Relaxed surfaces of LaRu2ZnP (P4/nmm)

Miller indices refer to the conventional cell with roughly a = 4.1 Å, c = 10.2 Å. A slab's termination, or an adsorbate's site, needn't be the most stable one. Unless it was free, the lattice is the bulk crystal's, which may come from another functional.

A (001) slab (4 La, 4 P, 8 Ru and 4 Zn atoms), relaxed in r2SCAN with the first 10 atoms held:
20
Lattice="4.0743 0 0 0 4.0743 0 0 0 34.8245" pbc="T T F"
P 3.056 3.056 12.528
La 1.019 1.019 14.04
Ru 3.056 3.056 14.892
Zn 3.056 1.019 16.572
Zn 1.019 3.056 16.572
Ru 1.019 1.019 18.252
La 3.056 3.056 19.105
P 1.019 1.019 20.616
Ru 3.056 1.019 21.788
Ru 1.019 3.056 21.788
Ru 1.019 1.019 7.997
La 3.056 3.056 8.528
P 1.019 1.019 10.203
Ru 3.056 1.019 11.365
Ru 1.019 3.056 11.365
P 3.056 3.056 22.99
La 1.019 1.019 24.308
Ru 3.056 3.056 25.455
Zn 3.056 1.019 26.898
Zn 1.019 3.056 26.898

A (001) slab (4 La, 4 P, 8 Ru and 4 Zn atoms), relaxed in r2SCAN with the first 11 atoms held:
20
Lattice="4.0743 0 0 0 4.0743 0 0 0 34.9931" pbc="T T F"
Ru 3.056 3.056 12.528
Zn 3.056 1.019 14.208
Zn 1.019 3.056 14.208
Ru 1.019 1.019 15.888
La 3.056 3.056 16.741
P 1.019 1.019 18.252
Ru 3.056 1.019 19.424
Ru 1.019 3.056 19.424
P 3.056 3.056 20.596
La 1.019 1.019 22.108
Ru 3.056 3.056 22.96
P 1.019 1.019 7.93
Ru 3.056 1.019 8.986
Ru 1.019 3.056 8.986
P 3.056 3.056 10.155
La 1.019 1.019 11.612
Zn 3.056 1.019 24.64
Zn 1.019 3.056 24.64
Ru 1.019 1.019 26.303
La 3.056 3.056 27.089

A (112) slab (10 La, 10 P, 20 Ru and 10 Zn atoms), relaxed in r2SCAN:
50
Lattice="5.7619 0 0 0 11.9178 0 0 0 27.1162" pbc="T T F"
P 0 0.324 8.035
Ru 0 6.904 8.134
La 2.881 7.546 8.409
La 2.881 1.662 8.538
Zn 1.334 4.678 8.518
Zn 4.428 4.678 8.518
Ru 1.466 10.59 8.674
Ru 4.296 10.59 8.674
Ru 0 2.476 8.812
P 0 8.881 9.248
P 2.881 10.971 10.415
Ru 2.881 5.383 10.488
Zn 1.366 3.212 10.941
Zn 4.395 3.212 10.941
La 0 6.224 10.945
La 0 0.262 11.078
Ru 1.449 9.18 11.083
Ru 4.313 9.18 11.083
Ru 2.881 1.134 11.504
P 2.881 7.426 11.708
P 0 9.464 12.903
Ru 0 3.963 13.072
La 2.881 4.659 13.453
Zn 1.384 1.78 13.558
Zn 4.378 1.78 13.558
Ru 1.451 7.739 13.558
Ru 4.311 7.739 13.558
La 2.881 10.819 13.663
Ru 0 11.515 14.044
P 0 6.015 14.213
P 2.881 8.052 15.408
Ru 2.881 2.426 15.612
La 0 3.299 16.038
Ru 1.449 6.298 16.033
Ru 4.313 6.298 16.033
Zn 1.366 0.348 16.175
Zn 4.395 0.348 16.175
La 0 9.255 16.171
Ru 2.881 10.095 16.628
P 2.881 4.507 16.701
P 0 6.597 17.868
Ru 0 1.085 18.304
Ru 1.466 4.888 18.442
Ru 4.296 4.888 18.442
La 2.881 1.898 18.578
Zn 1.334 10.801 18.599
Zn 4.428 10.801 18.599
La 2.881 7.932 18.707
Ru 0 8.574 18.982
P 0 3.237 19.081

A (101) slab (6 La, 6 P, 12 Ru and 6 Zn atoms), relaxed in r2SCAN:
30
Lattice="4.0743 0 0 0 11.1997 0 0 0 27.0803" pbc="T T F"
La 1.019 6.971 8.065
Zn 1.019 3.787 8.836
Ru 3.056 9.502 9.012
Ru 3.056 5.493 9.28
P 1.019 10.507 9.332
Ru 1.019 1.488 9.991
P 3.056 7.591 10.32
Zn 3.056 2.956 10.468
Ru 1.019 8.685 10.782
La 1.019 5.366 11.589
La 3.056 11.198 11.716
Zn 1.019 2.27 12.476
Ru 3.056 7.899 12.624
Ru 3.056 3.814 13.12
P 1.019 8.997 13.1
P 3.056 5.992 13.981
Ru 1.019 11.174 13.961
Ru 1.019 7.089 14.456
Zn 3.056 1.518 14.604
La 1.019 3.791 15.365
La 3.056 9.623 15.491
Ru 3.056 6.304 16.298
Zn 1.019 0.833 16.612
P 1.019 7.398 16.76
Ru 3.056 2.301 17.089
P 3.056 4.482 17.749
Ru 1.019 9.496 17.801
Ru 1.019 5.486 18.068
Zn 3.056 0.001 18.244
La 3.056 8.018 19.015

A (111) slab (16 La, 16 P, 32 Ru and 16 Zn atoms), relaxed in r2SCAN:
80
Lattice="5.7619 0 0 0 21.6456 0 0 0 26.7481" pbc="T T F"
Zn 1.408 4.212 7.893
Zn 4.354 4.212 7.893
P 2.881 0.027 8.353
P 0 10.788 8.391
La 0 1.266 8.55
Ru 2.881 2.326 8.649
La 2.881 12.273 8.595
Ru 0 12.982 8.751
Ru 1.476 9.315 9.319
Ru 4.286 9.315 9.319
Ru 1.429 20.169 9.341
Ru 4.333 20.169 9.341
Ru 0 5.504 9.551
Ru 2.881 16.395 9.731
La 0 17.108 9.765
La 2.881 6.375 9.869
P 0 7.76 10.245
P 2.881 18.617 10.295
Zn 1.445 3.474 10.56
Zn 4.317 3.474 10.56
Zn 1.416 14.324 10.551
Zn 4.346 14.324 10.551
P 2.881 10.096 10.936
P 0 20.914 10.951
La 2.881 0.631 11.337
La 0 11.484 11.306
Ru 0 1.542 11.564
Ru 2.881 12.366 11.554
Ru 1.433 8.517 11.986
Ru 4.329 8.517 11.986
Ru 1.442 19.36 12.007
Ru 4.32 19.36 12.007
Ru 2.881 4.758 12.368
Ru 0 15.577 12.381
La 0 5.554 12.649
La 2.881 16.375 12.552
P 2.881 7.021 13.05
P 0 17.833 13.031
Zn 1.486 2.722 13.381
Zn 4.276 2.722 13.381
Zn 1.395 13.556 13.367
Zn 4.367 13.556 13.367
P 0 9.257 13.698
P 2.881 20.09 13.717
La 2.881 10.723 14.099
La 0 21.548 14.196
Ru 2.881 0.701 14.367
Ru 0 11.519 14.38
Ru 1.439 18.563 14.741
Ru 4.323 18.563 14.741
Ru 1.448 7.761 14.762
Ru 4.314 7.761 14.762
Ru 0 3.912 15.194
Ru 2.881 14.735 15.184
La 2.881 4.793 15.442
La 0 15.646 15.412
P 0 6.182 15.812
P 2.881 17.009 15.797
Zn 1.465 1.953 16.197
Zn 4.297 1.953 16.197
Zn 1.436 12.803 16.188
Zn 4.326 12.803 16.188
P 2.881 8.517 16.503
P 0 19.306 16.453
La 0 9.902 16.879
La 2.881 20.815 16.983
Ru 0 21.528 17.017
Ru 2.881 10.774 17.197
Ru 1.405 6.962 17.429
Ru 4.357 6.962 17.429
Ru 1.452 17.754 17.407
Ru 4.31 17.754 17.407
Ru 2.881 3.296 17.997
Ru 0 13.951 18.099
La 0 4.005 18.153
La 2.881 15.012 18.199
P 2.881 5.489 18.357
P 0 16.25 18.395
Zn 1.473 12.065 18.855
Zn 4.289 12.065 18.855

A (103) slab (8 La, 8 P, 16 Ru and 8 Zn atoms), relaxed in r2SCAN:
40
Lattice="4.0743 0 0 0 16.0696 0 0 0 24.8976" pbc="T T F"
Ru 3.056 15.232 7.948
Zn 1.019 7.17 7.976
P 3.056 12.983 8.297
La 1.019 10.427 8.388
La 3.056 2.718 8.513
Ru 1.019 4.487 8.499
P 1.019 16.048 8.687
Zn 3.056 5.92 8.967
Ru 3.056 8.541 9.029
Ru 1.019 13.691 9.128
Ru 1.019 1.664 10.308
Ru 3.056 12.17 10.465
Zn 1.019 4.113 10.89
P 3.056 9.887 10.906
La 3.056 15.484 10.966
La 1.019 7.383 11.115
P 1.019 12.979 11.357
Ru 3.056 5.36 11.698
Ru 1.019 10.654 11.789
Zn 3.056 2.577 11.916
Zn 1.019 1.096 12.982
Ru 3.056 9.089 13.109
Ru 1.019 14.383 13.2
P 3.056 6.764 13.541
La 3.056 12.36 13.782
La 1.019 4.259 13.932
P 1.019 9.856 13.992
Zn 3.056 15.63 14.008
Ru 1.019 7.573 14.432
Ru 3.056 2.009 14.59
Ru 3.056 6.052 15.769
Ru 1.019 11.202 15.869
Zn 1.019 13.823 15.931
P 3.056 3.695 16.21
La 1.019 0.955 16.385
Ru 3.056 15.256 16.398
La 3.056 9.316 16.51
P 1.019 6.76 16.601
Ru 1.019 4.511 16.949
Zn 3.056 12.573 16.921
